Relaxed crystal structures

Al24WB7N32 (P1), relaxed in r2SCAN:
{"group": "P1", "cell": {"a": 9.388, "b": 9.722, "c": 9.24, "alpha": 81.19, "beta": 68.64, "gamma": 119.75}, "sites": [["Al", "1a", 0.7496, 0.6245, 0.6251], ["Al", "1a", 0.3249, 0.3703, 0.783], ["Al", "1a", 0.4765, 0.4926, 0.0018], ["Al", "1a", 0.9832, 0.9887, -0.0024], ["Al", "1a", 0.5574, 0.7448, 0.1655], ["Al", "1a", 0.7174, 0.8534, 0.3858], ["Al", "1a", 0.2483, 0.3719, 0.3704], ["Al", "1a", 0.8182, 0.11, 0.5419], ["Al", "1a", 0.9739, 0.2268, 0.7582], ["Al", "1a", 0.4906, 0.7454, 0.7484], ["Al", "1a", 0.0654, 0.4898, 0.9134], ["Al", "1a", 0.2237, 0.6143, 0.1293], ["Al", "1a", 0.7434, 0.1187, 0.1233], ["Al", "1a", 0.3113, 0.8652, 0.2968], ["Al", "1a", 0.4711, 0.9806, 0.5086], ["Al", "1a", 1.0019, 0.4982, 0.4935], ["Al", "1a", 0.5792, 0.2419, 0.6524], ["Al", "1a", 0.7314, 0.3551, 0.8723], ["Al", "1a", 0.2398, 0.8676, 0.8688], ["Al", "1a", 0.81, 0.621, 0.0302], ["Al", "1a", 0.9662, 0.7303, 0.2547], ["Al", "1a", 0.5139, 0.2597, 0.2587], ["Al", "1a", 0.0595, 0.9886, 0.426], ["Al", "1a", 0.2191, 0.1075, 0.6338], ["W", "1a", 0.3463, 0.1418, 0.0355], ["B", "1a", 0.574, 0.4519, 0.4212], ["B", "1a", 0.8075, 0.8656, 0.7944], ["B", "1a", 0.0599, 0.1917, 0.1808], ["B", "1a", 0.3207, 0.572, 0.5484], ["B", "1a", 0.5658, 0.9766, 0.9138], ["B", "1a", 0.8336, 0.3204, 0.2953], ["B", "1a", 0.0715, 0.6949, 0.6736], ["N", "1a", 0.1267, 0.1773, 0.7955], ["N", "1a", 0.2557, 0.2977, 0.021], ["N", "1a", 0.3942, 0.314, 0.4253], ["N", "1a", 0.5618, 0.4319, 0.5975], ["N", "1a", 0.3684, 0.5504, 0.1671], ["N", "1a", 0.502, 0.6823, 0.3917], ["N", "1a", 0.6353, 0.6845, 0.7927], ["N", "1a", 0.7873, 0.8055, 0.9812], ["N", "1a", 0.622, 0.9255, 0.5431], ["N", "1a", 0.7652, 0.0223, 0.7728], ["N", "1a", 0.89, 0.0551, 0.1729], ["N", "1a", 0.0512, 0.179, 0.3505], ["N", "1a", 0.8762, 0.2974, 0.916], ["N", "1a", 0.014, 0.4307, 0.1373], ["N", "1a", 0.1414, 0.4287, 0.5466], ["N", "1a", 0.301, 0.5523, 0.7274], ["N", "1a", 0.1205, 0.679, 0.2914], ["N", "1a", 0.2551, 0.8006, 0.5212], ["N", "1a", 0.386, 0.808, 0.9176], ["N", "1a", 0.5445, 0.933, 0.1079], ["N", "1a", 0.3738, 0.0533, 0.6639], ["N", "1a", 0.5631, 0.1434, 0.8602], ["N", "1a", 0.6532, 0.1846, 0.2972], ["N", "1a", 0.8137, 0.304, 0.4725], ["N", "1a", 0.6116, 0.4112, 0.0413], ["N", "1a", 0.7515, 0.5553, 0.2594], ["N", "1a", 0.8953, 0.5569, 0.668], ["N", "1a", 0.0447, 0.6745, 0.8524], ["N", "1a", 0.8743, 0.8016, 0.4159], ["N", "1a", 0.0001, 0.941, 0.6451], ["N", "1a", 0.1235, 0.9198, 0.0387], ["N", "1a", 0.3079, 0.0615, 0.2673]]}

Al24RuB7N32 (P1), relaxed in r2SCAN:
{"group": "P1", "cell": {"a": 9.514, "b": 9.468, "c": 9.282, "alpha": 80.88, "beta": 69.18, "gamma": 119.54}, "sites": [["Al", "1a", 0.7496, 0.6245, 0.6251], ["Al", "1a", 0.3202, 0.3729, 0.7756], ["Al", "1a", 0.4781, 0.4953, -0.0124], ["Al", "1a", 1.0024, 1.001, -0.0266], ["Al", "1a", 0.5715, 0.7524, 0.1476], ["Al", "1a", 0.7374, 0.8539, 0.3652], ["Al", "1a", 0.2467, 0.3744, 0.3535], ["Al", "1a", 0.8364, 0.1196, 0.5159], ["Al", "1a", 0.9964, 0.2415, 0.7305], ["Al", "1a", 0.4992, 0.7553, 0.7278], ["Al", "1a", 0.0828, 0.5099, 0.8872], ["Al", "1a", 0.2344, 0.6225, 0.1094], ["Al", "1a", 0.7634, 0.1311, 0.1009], ["Al", "1a", 0.3412, 0.876, 0.2601], ["Al", "1a", 0.496, 0.9822, 0.4763], ["Al", "1a", 1.0192, 0.5198, 0.4747], ["Al", "1a", 0.5971, 0.2461, 0.634], ["Al", "1a", 0.7591, 0.3677, 0.8466], ["Al", "1a", 0.2568, 0.8852, 0.8501], ["Al", "1a", 0.8225, 0.6318, 0.0049], ["Al", "1a", 0.9793, 0.738, 0.2302], ["Al", "1a", 0.5253, 0.2657, 0.2325], ["Al", "1a", 0.0873, 0.9839, 0.3943], ["Al", "1a", 0.2555, 0.1202, 0.6017], ["Ru", "1a", 0.3909, 0.1822, -0.0117], ["B", "1a", 0.5711, 0.5169, 0.3429], ["B", "1a", 0.7664, 0.8593, 0.8131], ["B", "1a", 0.0721, 0.1925, 0.165], ["B", "1a", 0.3295, 0.616, 0.5157], ["B", "1a", 0.5759, 0.9876, 0.8985], ["B", "1a", 0.8463, 0.3361, 0.2725], ["B", "1a", 0.0392, 0.7419, 0.6758], ["N", "1a", 0.1425, 0.1807, 0.7625], ["N", "1a", 0.2542, 0.3089, 0.0094], ["N", "1a", 0.4071, 0.3294, 0.3922], ["N", "1a", 0.5411, 0.3979, 0.6902], ["N", "1a", 0.3796, 0.5598, 0.1496], ["N", "1a", 0.5349, 0.6523, 0.3696], ["N", "1a", 0.6466, 0.7029, 0.7828], ["N", "1a", 0.7958, 0.8182, 0.9587], ["N", "1a", 0.6456, 0.9312, 0.517], ["N", "1a", 0.7936, 0.0314, 0.7421], ["N", "1a", 0.9028, 0.0584, 0.1539], ["N", "1a", 0.0607, 0.174, 0.3383], ["N", "1a", 0.9005, 0.3091, 0.8916], ["N", "1a", 0.0224, 0.4476, 0.1156], ["N", "1a", 0.1504, 0.4396, 0.5218], ["N", "1a", 0.311, 0.5671, 0.7084], ["N", "1a", 0.1365, 0.6922, 0.2667], ["N", "1a", 0.3441, 0.7832, 0.4501], ["N", "1a", 0.4022, 0.8204, 0.8967], ["N", "1a", 0.5689, 0.9462, 0.0763], ["N", "1a", 0.4028, 0.0591, 0.6327], ["N", "1a", 0.5959, 0.1579, 0.8337], ["N", "1a", 0.67, 0.1976, 0.2715], ["N", "1a", 0.8284, 0.3187, 0.4501], ["N", "1a", 0.626, 0.4202, 0.0102], ["N", "1a", 0.7581, 0.5726, 0.2296], ["N", "1a", 0.9141, 0.5796, 0.6499], ["N", "1a", 0.054, 0.6953, 0.8338], ["N", "1a", 0.8802, 0.7929, 0.4063], ["N", "1a", 0.0817, 0.9129, 0.5948], ["N", "1a", 0.1405, 0.9348, 0.0174], ["N", "1a", 0.3266, 0.0669, 0.2317]]}

CoAl24B7N32 (P1), relaxed in r2SCAN:
{"group": "P1", "cell": {"a": 9.581, "b": 9.249, "c": 9.238, "alpha": 80.24, "beta": 70.65, "gamma": 118.54}, "sites": [["Al", "1a", 0.7496, 0.6245, 0.6251], ["Al", "1a", 0.3239, 0.3657, 0.7858], ["Al", "1a", 0.4872, 0.4813, 0.0062], ["Al", "1a", 0.9953, 0.9902, -0.0046], ["Al", "1a", 0.5824, 0.7375, 0.1621], ["Al", "1a", 0.7541, 0.8549, 0.3697], ["Al", "1a", 0.2509, 0.3714, 0.3771], ["Al", "1a", 0.8415, 0.1133, 0.5238], ["Al", "1a", 0.9904, 0.2215, 0.7507], ["Al", "1a", 0.5017, 0.7507, 0.7471], ["Al", "1a", 0.0781, 0.4821, 0.9106], ["Al", "1a", 0.2388, 0.5976, 0.1281], ["Al", "1a", 0.7582, 0.1245, 0.1251], ["Al", "1a", 0.333, 0.8559, 0.2905], ["Al", "1a", 0.4975, 0.9732, 0.4982], ["Al", "1a", 0.9998, 0.4978, 0.5005], ["Al", "1a", 0.5801, 0.2352, 0.6587], ["Al", "1a", 0.7418, 0.3511, 0.88], ["Al", "1a", 0.2427, 0.8607, 0.8692], ["Al", "1a", 0.8301, 0.6114, 0.0359], ["Al", "1a", 0.9887, 0.719, 0.2507], ["Al", "1a", 0.5093, 0.2528, 0.2582], ["Al", "1a", 0.0865, 0.9842, 0.412], ["Al", "1a", 0.2423, 0.0971, 0.6275], ["Co", "1a", 0.3255, 0.11, 0.0468], ["B", "1a", 0.5275, 0.4757, 0.4533], ["B", "1a", 0.774, 0.8488, 0.8233], ["B", "1a", 0.0766, 0.2368, 0.1624], ["B", "1a", 0.2758, 0.5975, 0.5763], ["B", "1a", 0.5205, 0.9679, 0.9563], ["B", "1a", 0.7828, 0.3462, 0.3235], ["B", "1a", 0.021, 0.7189, 0.7027], ["N", "1a", 0.1425, 0.1681, 0.7848], ["N", "1a", 0.2821, 0.2904, 0.0091], ["N", "1a", 0.3985, 0.3121, 0.4288], ["N", "1a", 0.5502, 0.4301, 0.6145], ["N", "1a", 0.3908, 0.5474, 0.1671], ["N", "1a", 0.5889, 0.6516, 0.3558], ["N", "1a", 0.6425, 0.6837, 0.7991], ["N", "1a", 0.799, 0.8042, 0.9777], ["N", "1a", 0.6483, 0.9185, 0.5319], ["N", "1a", 0.8262, 0.0245, 0.7311], ["N", "1a", 0.9046, 0.0579, 0.1644], ["N", "1a", 0.0663, 0.182, 0.3513], ["N", "1a", 0.8892, 0.2901, 0.9099], ["N", "1a", 0.0778, 0.4009, 0.1071], ["N", "1a", 0.1443, 0.433, 0.5505], ["N", "1a", 0.3028, 0.5595, 0.7294], ["N", "1a", 0.1423, 0.6691, 0.2871], ["N", "1a", 0.3346, 0.772, 0.4824], ["N", "1a", 0.3958, 0.8103, 0.9237], ["N", "1a", 0.5561, 0.9327, 0.1044], ["N", "1a", 0.394, 0.0401, 0.6591], ["N", "1a", 0.5557, 0.1466, 0.8769], ["N", "1a", 0.6537, 0.1836, 0.2987], ["N", "1a", 0.805, 0.3048, 0.4844], ["N", "1a", 0.6338, 0.416, 0.0391], ["N", "1a", 0.8252, 0.5168, 0.235], ["N", "1a", 0.8901, 0.5551, 0.6756], ["N", "1a", 0.0476, 0.6718, 0.8546], ["N", "1a", 0.8979, 0.793, 0.4104], ["N", "1a", 0.0726, 0.894, 0.6167], ["N", "1a", 0.1234, 0.9054, 0.0397], ["N", "1a", 0.3165, 0.051, 0.2608]]}

CoAl24B7N32 (P1), relaxed in PBE0:
{"group": "P1", "cell": {"a": 9.562, "b": 9.243, "c": 9.224, "alpha": 80.21, "beta": 70.71, "gamma": 118.63}, "sites": [["Al", "1a", 0.7496, 0.6245, 0.6251], ["Al", "1a", 0.3234, 0.3658, 0.786], ["Al", "1a", 0.4866, 0.4814, 0.0065], ["Al", "1a", 0.9949, 0.9899, -0.0049], ["Al", "1a", 0.5823, 0.7376, 0.1621], ["Al", "1a", 0.7541, 0.8547, 0.3695], ["Al", "1a", 0.2511, 0.3713, 0.3769], ["Al", "1a", 0.8422, 0.1136, 0.5226], ["Al", "1a", 0.99, 0.221, 0.7505], ["Al", "1a", 0.5019, 0.7511, 0.7469], ["Al", "1a", 0.0779, 0.4817, 0.9108], ["Al", "1a", 0.2375, 0.5965, 0.1282], ["Al", "1a", 0.7594, 0.1253, 0.125], ["Al", "1a", 0.3332, 0.856, 0.2902], ["Al", "1a", 0.4973, 0.9728, 0.498], ["Al", "1a", 1.0002, 0.498, 0.5003], ["Al", "1a", 0.5803, 0.2352, 0.6579], ["Al", "1a", 0.7414, 0.3506, 0.88], ["Al", "1a", 0.2425, 0.8601, 0.8688], ["Al", "1a", 0.8293, 0.6107, 0.0358], ["Al", "1a", 0.9876, 0.7179, 0.251], ["Al", "1a", 0.5096, 0.2529, 0.2582], ["Al", "1a", 0.0864, 0.9839, 0.4125], ["Al", "1a", 0.2418, 0.0966, 0.6276], ["Co", "1a", 0.3241, 0.1083, 0.0471], ["B", "1a", 0.5275, 0.4752, 0.4534], ["B", "1a", 0.7741, 0.8484, 0.8228], ["B", "1a", 0.0789, 0.237, 0.1605], ["B", "1a", 0.2758, 0.597, 0.5762], ["B", "1a", 0.5207, 0.9675, 0.9562], ["B", "1a", 0.7838, 0.3461, 0.3226], ["B", "1a", 0.0205, 0.7182, 0.7028], ["N", "1a", 0.1424, 0.1679, 0.7845], ["N", "1a", 0.2805, 0.2891, 0.0104], ["N", "1a", 0.3985, 0.3119, 0.4288], ["N", "1a", 0.5499, 0.4298, 0.6145], ["N", "1a", 0.3904, 0.5476, 0.167], ["N", "1a", 0.5885, 0.6509, 0.3558], ["N", "1a", 0.6423, 0.6835, 0.799], ["N", "1a", 0.7987, 0.8038, 0.9772], ["N", "1a", 0.6484, 0.9184, 0.5314], ["N", "1a", 0.8255, 0.0239, 0.7309], ["N", "1a", 0.9052, 0.0577, 0.1639], ["N", "1a", 0.0669, 0.1819, 0.3503], ["N", "1a", 0.8889, 0.2898, 0.9094], ["N", "1a", 0.076, 0.3996, 0.1079], ["N", "1a", 0.1445, 0.4329, 0.5503], ["N", "1a", 0.3028, 0.5596, 0.7291], ["N", "1a", 0.1422, 0.6692, 0.2866], ["N", "1a", 0.3341, 0.7713, 0.4823], ["N", "1a", 0.3959, 0.8103, 0.9236], ["N", "1a", 0.5565, 0.9331, 0.1036], ["N", "1a", 0.3938, 0.0398, 0.6587], ["N", "1a", 0.5537, 0.1458, 0.8776], ["N", "1a", 0.6539, 0.1835, 0.2985], ["N", "1a", 0.8054, 0.305, 0.4836], ["N", "1a", 0.6328, 0.4153, 0.0387], ["N", "1a", 0.8242, 0.516, 0.235], ["N", "1a", 0.8901, 0.5548, 0.6755], ["N", "1a", 0.0471, 0.6713, 0.8545], ["N", "1a", 0.8978, 0.7927, 0.4102], ["N", "1a", 0.0714, 0.8929, 0.6175], ["N", "1a", 0.124, 0.9058, 0.0394], ["N", "1a", 0.3164, 0.0512, 0.2602]]}

FeAl24B7N32 (P1), relaxed in r2SCAN:
{"group": "P1", "cell": {"a": 9.581, "b": 9.253, "c": 9.24, "alpha": 80.2, "beta": 70.7, "gamma": 118.53}, "sites": [["Al", "1a", 0.7496, 0.6245, 0.6251], ["Al", "1a", 0.3247, 0.366, 0.7859], ["Al", "1a", 0.4881, 0.4828, 0.0059], ["Al", "1a", 0.9953, 0.9903, -0.0044], ["Al", "1a", 0.5825, 0.7378, 0.1621], ["Al", "1a", 0.754, 0.8549, 0.3699], ["Al", "1a", 0.2512, 0.3719, 0.3768], ["Al", "1a", 0.8415, 0.1135, 0.5239], ["Al", "1a", 0.9911, 0.2217, 0.7506], ["Al", "1a", 0.5021, 0.7508, 0.747], ["Al", "1a", 0.0782, 0.4817, 0.911], ["Al", "1a", 0.2386, 0.5976, 0.1282], ["Al", "1a", 0.7584, 0.1248, 0.125], ["Al", "1a", 0.333, 0.8562, 0.2907], ["Al", "1a", 0.4974, 0.973, 0.4982], ["Al", "1a", 1.0001, 0.4977, 0.5005], ["Al", "1a", 0.5809, 0.2355, 0.657], ["Al", "1a", 0.743, 0.3517, 0.8793], ["Al", "1a", 0.2421, 0.8593, 0.8689], ["Al", "1a", 0.8297, 0.6109, 0.0363], ["Al", "1a", 0.9873, 0.7171, 0.2519], ["Al", "1a", 0.5084, 0.252, 0.2582], ["Al", "1a", 0.0859, 0.9839, 0.413], ["Al", "1a", 0.2421, 0.0971, 0.6276], ["Fe", "1a", 0.3261, 0.1085, 0.0445], ["B", "1a", 0.5278, 0.4759, 0.4529], ["B", "1a", 0.775, 0.8494, 0.8229], ["B", "1a", 0.0747, 0.2373, 0.164], ["B", "1a", 0.2759, 0.5975, 0.5766], ["B", "1a", 0.5218, 0.9684, 0.9555], ["B", "1a", 0.7832, 0.346, 0.3228], ["B", "1a", 0.0205, 0.7189, 0.703], ["N", "1a", 0.143, 0.1681, 0.7851], ["N", "1a", 0.2871, 0.2939, 0.0065], ["N", "1a", 0.3984, 0.312, 0.4286], ["N", "1a", 0.5507, 0.4303, 0.6137], ["N", "1a", 0.391, 0.5481, 0.1671], ["N", "1a", 0.589, 0.6518, 0.3556], ["N", "1a", 0.6436, 0.6847, 0.7987], ["N", "1a", 0.799, 0.8043, 0.9779], ["N", "1a", 0.6485, 0.9186, 0.5319], ["N", "1a", 0.8268, 0.0251, 0.7309], ["N", "1a", 0.9051, 0.0584, 0.1645], ["N", "1a", 0.0663, 0.1824, 0.351], ["N", "1a", 0.8896, 0.2901, 0.9098], ["N", "1a", 0.076, 0.4007, 0.1087], ["N", "1a", 0.1446, 0.4331, 0.5506], ["N", "1a", 0.3029, 0.5595, 0.7298], ["N", "1a", 0.1424, 0.6692, 0.2872], ["N", "1a", 0.3348, 0.7719, 0.4823], ["N", "1a", 0.3962, 0.8105, 0.9235], ["N", "1a", 0.5564, 0.9335, 0.1041], ["N", "1a", 0.3936, 0.0397, 0.6592], ["N", "1a", 0.558, 0.1478, 0.874], ["N", "1a", 0.6531, 0.1832, 0.2986], ["N", "1a", 0.8055, 0.305, 0.4837], ["N", "1a", 0.6338, 0.4156, 0.039], ["N", "1a", 0.8241, 0.5162, 0.2355], ["N", "1a", 0.8905, 0.5552, 0.6753], ["N", "1a", 0.0472, 0.6711, 0.855], ["N", "1a", 0.8979, 0.793, 0.4105], ["N", "1a", 0.0713, 0.8936, 0.6181], ["N", "1a", 0.1226, 0.9038, 0.0407], ["N", "1a", 0.3144, 0.05, 0.2621]]}

NiAl24B7N32 (P1), relaxed in r2SCAN:
{"group": "P1", "cell": {"a": 9.576, "b": 9.241, "c": 9.243, "alpha": 80.25, "beta": 70.61, "gamma": 118.42}, "sites": [["Al", "1a", 0.7496, 0.6245, 0.6251], ["Al", "1a", 0.3233, 0.3658, 0.7863], ["Al", "1a", 0.4875, 0.4825, 0.0068], ["Al", "1a", 0.9962, 0.9905, -0.0043], ["Al", "1a", 0.5834, 0.7384, 0.1623], ["Al", "1a", 0.7546, 0.855, 0.3696], ["Al", "1a", 0.251, 0.3716, 0.3771], ["Al", "1a", 0.8413, 0.1132, 0.5239], ["Al", "1a", 0.9906, 0.2216, 0.7507], ["Al", "1a", 0.5023, 0.7512, 0.7467], ["Al", "1a", 0.0793, 0.4837, 0.9075], ["Al", "1a", 0.2429, 0.6013, 0.127], ["Al", "1a", 0.757, 0.1235, 0.1248], ["Al", "1a", 0.3331, 0.8575, 0.2894], ["Al", "1a", 0.4974, 0.973, 0.4978], ["Al", "1a", 0.9998, 0.4979, 0.5003], ["Al", "1a", 0.5794, 0.2344, 0.6591], ["Al", "1a", 0.7413, 0.3508, 0.8799], ["Al", "1a", 0.2431, 0.861, 0.8692], ["Al", "1a", 0.8303, 0.6114, 0.0355], ["Al", "1a", 0.9904, 0.7197, 0.2499], ["Al", "1a", 0.5069, 0.2506, 0.2575], ["Al", "1a", 0.0868, 0.9842, 0.4112], ["Al", "1a", 0.2421, 0.097, 0.6273], ["Ni", "1a", 0.3251, 0.1098, 0.0437], ["B", "1a", 0.527, 0.4754, 0.4538], ["B", "1a", 0.7748, 0.8493, 0.8231], ["B", "1a", 0.0779, 0.2352, 0.163], ["B", "1a", 0.2764, 0.5982, 0.5751], ["B", "1a", 0.5211, 0.9698, 0.9557], ["B", "1a", 0.78, 0.3455, 0.3254], ["B", "1a", 0.0209, 0.7194, 0.7023], ["N", "1a", 0.1427, 0.1682, 0.785], ["N", "1a", 0.2811, 0.2948, 0.0105], ["N", "1a", 0.3987, 0.3121, 0.4287], ["N", "1a", 0.5498, 0.4299, 0.615], ["N", "1a", 0.392, 0.5486, 0.1681], ["N", "1a", 0.5903, 0.6517, 0.3554], ["N", "1a", 0.643, 0.6842, 0.7992], ["N", "1a", 0.7996, 0.8048, 0.9776], ["N", "1a", 0.6486, 0.9186, 0.5318], ["N", "1a", 0.8271, 0.0251, 0.7305], ["N", "1a", 0.9048, 0.0585, 0.1647], ["N", "1a", 0.066, 0.1825, 0.3509], ["N", "1a", 0.8895, 0.2905, 0.9104], ["N", "1a", 0.0867, 0.4043, 0.1012], ["N", "1a", 0.1442, 0.433, 0.5506], ["N", "1a", 0.3036, 0.5605, 0.7281], ["N", "1a", 0.1429, 0.6688, 0.2871], ["N", "1a", 0.3357, 0.7725, 0.4807], ["N", "1a", 0.397, 0.8113, 0.9231], ["N", "1a", 0.5565, 0.9336, 0.1039], ["N", "1a", 0.3938, 0.0398, 0.6588], ["N", "1a", 0.5578, 0.148, 0.8744], ["N", "1a", 0.6537, 0.184, 0.2986], ["N", "1a", 0.8048, 0.305, 0.484], ["N", "1a", 0.6337, 0.416, 0.0392], ["N", "1a", 0.8288, 0.5172, 0.2328], ["N", "1a", 0.8904, 0.5552, 0.6756], ["N", "1a", 0.0481, 0.6725, 0.8539], ["N", "1a", 0.8979, 0.7925, 0.4104], ["N", "1a", 0.0722, 0.8942, 0.6167], ["N", "1a", 0.1231, 0.9042, 0.0398], ["N", "1a", 0.3144, 0.0504, 0.2612]]}

Al24VB7N32 (P1), relaxed in r2SCAN:
{"group": "P1", "cell": {"a": 9.529, "b": 9.273, "c": 9.244, "alpha": 80.34, "beta": 70.38, "gamma": 118.61}, "sites": [["Al", "1a", 0.7496, 0.6245, 0.6251], ["Al", "1a", 0.3216, 0.3668, 0.7872], ["Al", "1a", 0.4834, 0.485, 0.0068], ["Al", "1a", 0.9965, 0.99, -0.0034], ["Al", "1a", 0.5801, 0.7361, 0.1639], ["Al", "1a", 0.7527, 0.8544, 0.3709], ["Al", "1a", 0.2504, 0.3707, 0.3784], ["Al", "1a", 0.841, 0.1123, 0.5276], ["Al", "1a", 0.9907, 0.2222, 0.7515], ["Al", "1a", 0.5007, 0.7504, 0.7476], ["Al", "1a", 0.0713, 0.4828, 0.9173], ["Al", "1a", 0.2332, 0.599, 0.1332], ["Al", "1a", 0.7535, 0.1176, 0.1222], ["Al", "1a", 0.3332, 0.8572, 0.2926], ["Al", "1a", 0.5026, 0.977, 0.4945], ["Al", "1a", 1.0007, 0.4971, 0.5006], ["Al", "1a", 0.5885, 0.239, 0.6475], ["Al", "1a", 0.7421, 0.3502, 0.8767], ["Al", "1a", 0.2437, 0.8638, 0.8683], ["Al", "1a", 0.8268, 0.6088, 0.0343], ["Al", "1a", 0.9856, 0.717, 0.2489], ["Al", "1a", 0.5184, 0.257, 0.2601], ["Al", "1a", 0.0847, 0.9824, 0.4145], ["Al", "1a", 0.2425, 0.0975, 0.6271], ["V", "1a", 0.3361, 0.1237, 0.0466], ["B", "1a", 0.5281, 0.4757, 0.4534], ["B", "1a", 0.7748, 0.8483, 0.824], ["B", "1a", 0.0689, 0.2336, 0.1688], ["B", "1a", 0.2748, 0.5979, 0.5791], ["B", "1a", 0.5226, 0.9667, 0.952], ["B", "1a", 0.8297, 0.3531, 0.2864], ["B", "1a", 0.0211, 0.7197, 0.7019], ["N", "1a", 0.1423, 0.1677, 0.7855], ["N", "1a", 0.2724, 0.3003, 0.0133], ["N", "1a", 0.3993, 0.3128, 0.4288], ["N", "1a", 0.5503, 0.4302, 0.6148], ["N", "1a", 0.3856, 0.5478, 0.1695], ["N", "1a", 0.5879, 0.6508, 0.3565], ["N", "1a", 0.6426, 0.6846, 0.7993], ["N", "1a", 0.7979, 0.8021, 0.9792], ["N", "1a", 0.6485, 0.9178, 0.5337], ["N", "1a", 0.8237, 0.0233, 0.7355], ["N", "1a", 0.9026, 0.057, 0.1652], ["N", "1a", 0.0651, 0.1798, 0.3531], ["N", "1a", 0.8892, 0.2906, 0.9106], ["N", "1a", 0.0397, 0.3924, 0.1385], ["N", "1a", 0.1463, 0.4343, 0.5518], ["N", "1a", 0.298, 0.5585, 0.7361], ["N", "1a", 0.1411, 0.6725, 0.2897], ["N", "1a", 0.3364, 0.7725, 0.4832], ["N", "1a", 0.3923, 0.8071, 0.9243], ["N", "1a", 0.5544, 0.9305, 0.1021], ["N", "1a", 0.3959, 0.0416, 0.656], ["N", "1a", 0.5597, 0.1465, 0.8696], ["N", "1a", 0.6607, 0.1817, 0.2914], ["N", "1a", 0.8152, 0.3055, 0.4795], ["N", "1a", 0.6252, 0.4098, 0.0378], ["N", "1a", 0.8303, 0.5158, 0.2255], ["N", "1a", 0.8909, 0.5557, 0.6748], ["N", "1a", 0.0475, 0.6741, 0.8529], ["N", "1a", 0.8972, 0.7925, 0.4099], ["N", "1a", 0.0693, 0.8936, 0.619], ["N", "1a", 0.1309, 0.9132, 0.0402], ["N", "1a", 0.3185, 0.0534, 0.2636]]}

CuAl24B7N32 (P1), relaxed in r2SCAN:
{"group": "P1", "cell": {"a": 9.525, "b": 9.437, "c": 9.283, "alpha": 80.98, "beta": 69.11, "gamma": 119.18}, "sites": [["Al", "1a", 0.7496, 0.6245, 0.6251], ["Al", "1a", 0.3258, 0.3699, 0.7775], ["Al", "1a", 0.4792, 0.4858, -0.0088], ["Al", "1a", 0.9967, 0.997, -0.0224], ["Al", "1a", 0.5672, 0.7464, 0.1482], ["Al", "1a", 0.7352, 0.8512, 0.3683], ["Al", "1a", 0.2457, 0.3711, 0.3567], ["Al", "1a", 0.8383, 0.1142, 0.5165], ["Al", "1a", 1, 0.2368, 0.7305], ["Al", "1a", 0.4982, 0.7525, 0.7359], ["Al", "1a", 0.0757, 0.4992, 0.8928], ["Al", "1a", 0.2259, 0.6122, 0.1187], ["Al", "1a", 0.7589, 0.1272, 0.1052], ["Al", "1a", 0.3287, 0.8656, 0.2787], ["Al", "1a", 0.4947, 0.9796, 0.483], ["Al", "1a", 1.0111, 0.509, 0.484], ["Al", "1a", 0.5906, 0.2424, 0.6425], ["Al", "1a", 0.745, 0.3594, 0.8592], ["Al", "1a", 0.2479, 0.8748, 0.8531], ["Al", "1a", 0.8215, 0.63, 0.0129], ["Al", "1a", 0.9701, 0.7266, 0.2424], ["Al", "1a", 0.5215, 0.2619, 0.236], ["Al", "1a", 0.0837, 0.9836, 0.4002], ["Al", "1a", 0.2553, 0.1173, 0.6049], ["Cu", "1a", 0.3424, 0.1306, 0.013], ["B", "1a", 0.5671, 0.5125, 0.3521], ["B", "1a", 0.7719, 0.8604, 0.8102], ["B", "1a", 0.0754, 0.1899, 0.165], ["B", "1a", 0.3267, 0.6117, 0.5218], ["B", "1a", 0.5253, 0.9738, 0.9381], ["B", "1a", 0.8406, 0.3294, 0.2799], ["B", "1a", 0.0378, 0.7322, 0.6798], ["N", "1a", 0.1458, 0.1776, 0.7681], ["N", "1a", 0.2587, 0.2939, 0.0115], ["N", "1a", 0.4048, 0.326, 0.3973], ["N", "1a", 0.5516, 0.4109, 0.6662], ["N", "1a", 0.3763, 0.5532, 0.1511], ["N", "1a", 0.5316, 0.6512, 0.3726], ["N", "1a", 0.6442, 0.6972, 0.7885], ["N", "1a", 0.7936, 0.8167, 0.9633], ["N", "1a", 0.6421, 0.9259, 0.5236], ["N", "1a", 0.8323, 0.0351, 0.7157], ["N", "1a", 0.9015, 0.0571, 0.1565], ["N", "1a", 0.0621, 0.1745, 0.3361], ["N", "1a", 0.8929, 0.3001, 0.8939], ["N", "1a", 0.0161, 0.44, 0.1221], ["N", "1a", 0.1524, 0.4388, 0.5256], ["N", "1a", 0.3076, 0.5619, 0.719], ["N", "1a", 0.1304, 0.6838, 0.2769], ["N", "1a", 0.3366, 0.7774, 0.4645], ["N", "1a", 0.3934, 0.8165, 0.9094], ["N", "1a", 0.555, 0.9386, 0.0875], ["N", "1a", 0.3993, 0.0538, 0.6406], ["N", "1a", 0.5701, 0.1478, 0.8544], ["N", "1a", 0.666, 0.1928, 0.2778], ["N", "1a", 0.8232, 0.3109, 0.4585], ["N", "1a", 0.6311, 0.4236, 0.0184], ["N", "1a", 0.7536, 0.5681, 0.2394], ["N", "1a", 0.9068, 0.5705, 0.6576], ["N", "1a", 0.0499, 0.6875, 0.8392], ["N", "1a", 0.8816, 0.7954, 0.4088], ["N", "1a", 0.0871, 0.907, 0.5949], ["N", "1a", 0.1222, 0.9141, 0.0267], ["N", "1a", 0.3204, 0.0593, 0.2461]]}
